Relaxed structures from a DFT study of these cases:
- bulk wurtzite AlN; stress-free
- bulk fcc Cu; stress-free
- a shorted capacitor of wurtzite AlN (0001) between Cu(001) electrodes; 8 cation planes thick, fcc Cu strained to fit the film, abrupt single-domain model

They can include metastable forms, forms that only their symmetry keeps from distorting, and reference structures, such as a clean host or a free molecule. Many lattices were held, and may come from another functional. Learned potentials proposed many of the starting structures, and made any amorphous part.

A periodic stack of film and electrode (40 Al, 36 Cu and 40 N atoms), relaxed in r2SCAN+rVV10 with its third lattice vector free:
116
Lattice="0 5.3705 0 -7.7517 2.6853 0 1.6585 2.6611 30.365" pbc="T T T"
Al -7.511 2.678 0.003
Al -4.408 2.676 -0.001
Al -1.309 2.678 0.003
Al -5.957 5.36 -0.001
Al -2.86 5.355 0.003
N -4.409 2.676 1.912
N -1.306 2.681 1.915
N -5.953 5.374 1.906
N -2.862 5.375 1.906
N -7.515 8.056 1.912
Al -1.309 0.894 2.489
Al -5.959 3.579 2.477
Al -2.859 3.578 2.477
Al -7.508 6.264 2.482
Al -4.409 6.265 2.494
N -5.96 3.579 4.385
N -2.859 3.58 4.385
N -7.509 6.263 4.388
N -4.409 6.263 4.394
N -1.31 6.263 4.392
Al -4.41 2.685 4.962
Al -1.31 2.684 4.962
Al -5.961 5.368 4.966
Al -2.859 5.368 4.968
Al 0.242 5.368 4.963
N -4.41 2.684 6.868
N -1.31 2.683 6.868
N -5.962 5.368 6.87
N -2.86 5.368 6.871
N 0.241 5.368 6.868
Al -5.961 3.578 7.443
Al -2.86 3.578 7.444
Al 0.239 3.578 7.443
Al -4.412 6.264 7.444
Al -1.309 6.264 7.444
N -5.962 3.577 9.348
N -2.861 3.577 9.348
N 0.239 3.577 9.348
N -4.412 6.263 9.348
N -1.311 6.264 9.348
Al -4.411 2.683 9.923
Al -1.311 2.683 9.924
Al -5.962 5.367 9.922
Al -2.861 5.368 9.921
Al 0.239 5.367 9.922
N -1.313 2.682 11.83
N -5.964 5.367 11.827
N -2.864 5.366 11.825
N 0.237 5.366 11.825
N -4.414 8.053 11.828
Al -5.967 3.576 12.402
Al -2.864 3.577 12.404
Al 0.238 3.577 12.404
Al -4.413 6.262 12.401
Al -1.313 6.26 12.4
N -2.868 3.577 14.311
N 0.238 3.577 14.311
N -4.412 6.26 14.305
N -1.316 6.259 14.302
N -5.971 8.946 14.306
Al -1.314 2.677 14.876
Al -5.959 5.364 14.882
Al -2.863 5.369 14.887
Al 0.23 5.368 14.886
Al -4.423 8.05 14.88
N -1.314 2.683 16.775
N -5.955 5.371 16.788
N -2.861 5.375 16.802
N 0.225 5.375 16.801
N -4.428 8.057 16.784
Al -2.872 3.569 17.381
Al 0.241 3.571 17.386
Al -4.406 6.274 17.429
Al -5.98 8.954 17.423
Al -1.319 6.283 17.451
Cu -2.664 5.05 19.543
Cu -0.074 2.324 19.625
Cu -5.262 5.029 19.595
Cu -0.039 5.041 19.552
Cu -5.203 7.705 19.604
Cu -2.637 7.689 19.624
Cu -1.359 3.718 21.242
Cu -3.922 3.707 21.252
Cu -3.948 6.35 21.269
Cu -1.352 6.338 21.264
Cu -6.539 6.384 21.261
Cu -6.508 9.042 21.265
Cu -5.233 5.026 22.934
Cu -0.06 5.029 22.949
Cu -5.223 7.714 22.928
Cu -2.643 7.713 22.909
Cu -0.068 7.713 22.912
Cu -2.644 5.028 22.952
Cu -1.352 3.672 24.604
Cu 1.23 3.679 24.602
Cu -3.937 6.379 24.601
Cu -1.352 6.387 24.601
Cu 1.232 6.375 24.602
Cu -3.934 9.047 24.605
Cu -5.224 5.029 26.261
Cu -2.638 5.049 26.254
Cu -0.062 5.038 26.256
Cu -5.231 7.704 26.266
Cu -2.643 7.7 26.282
Cu -0.06 7.702 26.278
Cu -4.009 6.358 27.935
Cu -1.317 6.359 27.932
Cu 1.347 6.369 27.947
Cu -1.383 3.717 27.98
Cu 1.125 3.688 27.952
Cu -3.855 9.078 27.959
N -2.746 8.93 29.74
N 0.343 3.557 29.789
N -5.851 8.925 29.827
N -4.299 6.235 29.85
N -1.201 6.232 29.857
